Relaxed surfaces of MoB (Cmcm)

Miller indices refer to the conventional cell with roughly a = 3.1 Å, b = 8.5 Å, c = 3.1 Å. A slab's termination, or an adsorbate's site, needn't be the most stable one. Unless it was free, the lattice is the bulk crystal's, which may come from another functional.

A (111) slab with C added as an adsorbate (24 B, 1 C and 24 Mo atoms), relaxed in RPBE with the first 24 atoms held:
49
Lattice="-5.5714 4.4202 0 -7.741 -4.4202 0 0 0 21.8388" pbc="T T F"
B -9.347 -0.117 6.1
B -4.909 -0.117 6.1
B -0.472 -0.117 6.1
Mo -11.578 0.481 6.399
Mo -7.14 0.481 6.399
Mo -2.703 0.481 6.399
B -10.417 -1.495 6.453
B -5.979 -1.495 6.453
B -7.113 2.925 6.453
Mo -8.225 -2.167 6.711
Mo -9.359 2.253 6.711
Mo -4.922 2.253 6.711
B -11.538 -0.752 8.211
B -7.101 -0.752 8.211
B -2.663 -0.752 8.211
Mo -9.34 -0.06 8.431
Mo -4.903 -0.06 8.431
Mo -0.465 -0.06 8.431
Mo -5.958 -2.731 8.797
Mo -7.092 1.69 8.797
Mo -2.654 1.69 8.797
B -8.185 -2.032 8.964
B -3.747 -2.032 8.964
B -4.881 2.388 8.964
B -9.264 -1.313 10.366
B -4.833 -1.331 10.369
B -5.978 3.109 10.363
Mo -11.495 -0.607 10.519
Mo -7.033 -0.613 10.546
Mo -2.642 -0.616 10.553
Mo -8.132 -3.264 10.905
Mo -9.225 1.105 10.9
Mo -4.838 1.153 10.94
B -5.923 -2.648 11.079
B -7.05 1.839 11.169
B -2.637 1.842 11.165
Mo -4.765 -1.364 12.634
Mo -9.18 -1.149 12.617
B -3.66 2.691 12.644
Mo -5.945 3.362 12.587
B -8.108 2.491 12.724
B -7.061 -1.853 12.907
Mo -11.434 0.633 12.948
Mo -6.837 0.602 13.03
Mo -2.691 0.629 13.019
B -9.14 1.107 13.236
B -8.141 -3.202 13.257
B -4.795 1.713 13.483
C -4.723 0.265 13.811

A (111) slab with C added as an adsorbate (24 B, 1 C and 24 Mo atoms), relaxed in RPBE with the first 24 atoms held:
49
Lattice="-5.5714 4.4202 0 -7.741 -4.4202 0 0 0 21.8388" pbc="T T F"
B -9.347 -0.117 6.1
B -4.909 -0.117 6.1
B -0.472 -0.117 6.1
Mo -11.578 0.481 6.399
Mo -7.14 0.481 6.399
Mo -2.703 0.481 6.399
B -10.417 -1.495 6.453
B -5.979 -1.495 6.453
B -7.113 2.925 6.453
Mo -8.225 -2.167 6.711
Mo -9.359 2.253 6.711
Mo -4.922 2.253 6.711
B -11.538 -0.752 8.211
B -7.101 -0.752 8.211
B -2.663 -0.752 8.211
Mo -9.34 -0.06 8.431
Mo -4.903 -0.06 8.431
Mo -0.465 -0.06 8.431
Mo -5.958 -2.731 8.797
Mo -7.092 1.69 8.797
Mo -2.654 1.69 8.797
B -8.185 -2.032 8.964
B -3.747 -2.032 8.964
B -4.881 2.388 8.964
B -9.279 -1.309 10.371
B -4.826 -1.312 10.365
B -5.966 3.098 10.371
Mo -7.055 -0.609 10.514
Mo -11.514 -0.614 10.552
Mo -2.6 -0.615 10.551
Mo -4.793 1.105 10.888
Mo -9.258 1.155 10.9
Mo -8.146 -3.266 10.993
B -7.057 1.767 11.066
B -5.933 -2.58 11.151
B -2.621 1.853 11.159
Mo -4.756 -1.147 12.618
Mo -9.25 -1.048 12.605
Mo -5.911 3.051 12.623
B -6.981 -1.716 12.677
B -3.689 2.507 12.722
Mo -7.004 0.649 12.946
B -8.195 2.591 12.917
Mo -11.519 0.641 12.994
Mo -2.45 0.604 12.994
B -4.723 1.113 13.229
B -9.269 1.232 13.252
C -8.075 -2.652 13.38
B -8.052 -4.062 13.845

A (111) slab (24 B and 24 Mo atoms), relaxed in RPBE with the first 24 atoms held:
48
Lattice="-5.5714 4.4202 0 -7.741 -4.4202 0 0 0 21.8388" pbc="T T F"
B -9.347 -0.117 6.1
B -4.909 -0.117 6.1
B -0.472 -0.117 6.1
Mo -11.578 0.481 6.399
Mo -7.14 0.481 6.399
Mo -2.703 0.481 6.399
B -10.417 -1.495 6.453
B -5.979 -1.495 6.453
B -7.113 2.925 6.453
Mo -8.225 -2.167 6.711
Mo -9.359 2.253 6.711
Mo -4.922 2.253 6.711
B -11.538 -0.752 8.211
B -7.101 -0.752 8.211
B -2.663 -0.752 8.211
Mo -9.34 -0.06 8.431
Mo -4.903 -0.06 8.431
Mo -0.465 -0.06 8.431
Mo -5.958 -2.731 8.797
Mo -7.092 1.69 8.797
Mo -2.654 1.69 8.797
B -8.185 -2.032 8.964
B -3.747 -2.032 8.964
B -4.881 2.388 8.964
B -9.273 -1.307 10.375
B -4.835 -1.307 10.374
B -5.968 3.112 10.375
Mo -11.5 -0.609 10.543
Mo -7.063 -0.609 10.542
Mo -2.626 -0.61 10.542
Mo -8.115 -3.281 10.907
Mo -9.25 1.14 10.907
Mo -4.811 1.139 10.909
B -5.919 -2.59 11.128
B -7.051 1.831 11.127
B -2.614 1.83 11.127
Mo -9.236 -1.176 12.628
Mo -4.801 -1.177 12.626
Mo -5.931 3.245 12.629
B -7.046 -1.846 12.881
Mo -11.45 0.599 12.942
Mo -7.014 0.601 12.94
Mo -2.578 0.601 12.939
B -8.179 2.575 12.878
B -3.742 2.577 12.893
B -8.111 -3.227 13.24
B -9.243 1.195 13.239
B -4.807 1.194 13.244

A (111) slab with O added as an adsorbate (24 B, 24 Mo and 1 O atoms), relaxed in RPBE with the first 24 atoms held:
49
Lattice="-5.5714 4.4202 0 -7.741 -4.4202 0 0 0 21.8388" pbc="T T F"
B -9.347 -0.117 6.1
B -4.909 -0.117 6.1
B -0.472 -0.117 6.1
Mo -11.578 0.481 6.399
Mo -7.14 0.481 6.399
Mo -2.703 0.481 6.399
B -10.417 -1.495 6.453
B -5.979 -1.495 6.453
B -7.113 2.925 6.453
Mo -8.225 -2.167 6.711
Mo -9.359 2.253 6.711
Mo -4.922 2.253 6.711
B -11.538 -0.752 8.211
B -7.101 -0.752 8.211
B -2.663 -0.752 8.211
Mo -9.34 -0.06 8.431
Mo -4.903 -0.06 8.431
Mo -0.465 -0.06 8.431
Mo -5.958 -2.731 8.797
Mo -7.092 1.69 8.797
Mo -2.654 1.69 8.797
B -8.185 -2.032 8.964
B -3.747 -2.032 8.964
B -4.881 2.388 8.964
B -9.265 -1.316 10.367
B -4.831 -1.307 10.369
B -5.967 3.108 10.371
Mo -11.499 -0.622 10.54
Mo -7.051 -0.613 10.544
Mo -2.629 -0.613 10.546
Mo -8.1 -3.277 10.886
Mo -9.253 1.143 10.91
Mo -4.804 1.134 10.945
B -5.921 -2.598 11.106
B -7.054 1.838 11.135
B -2.611 1.819 11.141
Mo -9.229 -1.176 12.617
Mo -4.788 -1.212 12.642
Mo -5.942 3.268 12.613
B -3.725 2.601 12.7
B -8.164 2.526 12.804
B -7.058 -1.841 12.898
Mo -11.454 0.626 12.931
Mo -7.061 0.578 12.92
Mo -2.575 0.595 12.992
B -8.124 -3.226 13.236
B -9.246 1.172 13.249
B -4.843 1.295 13.377
O -4.25 0.307 14.218
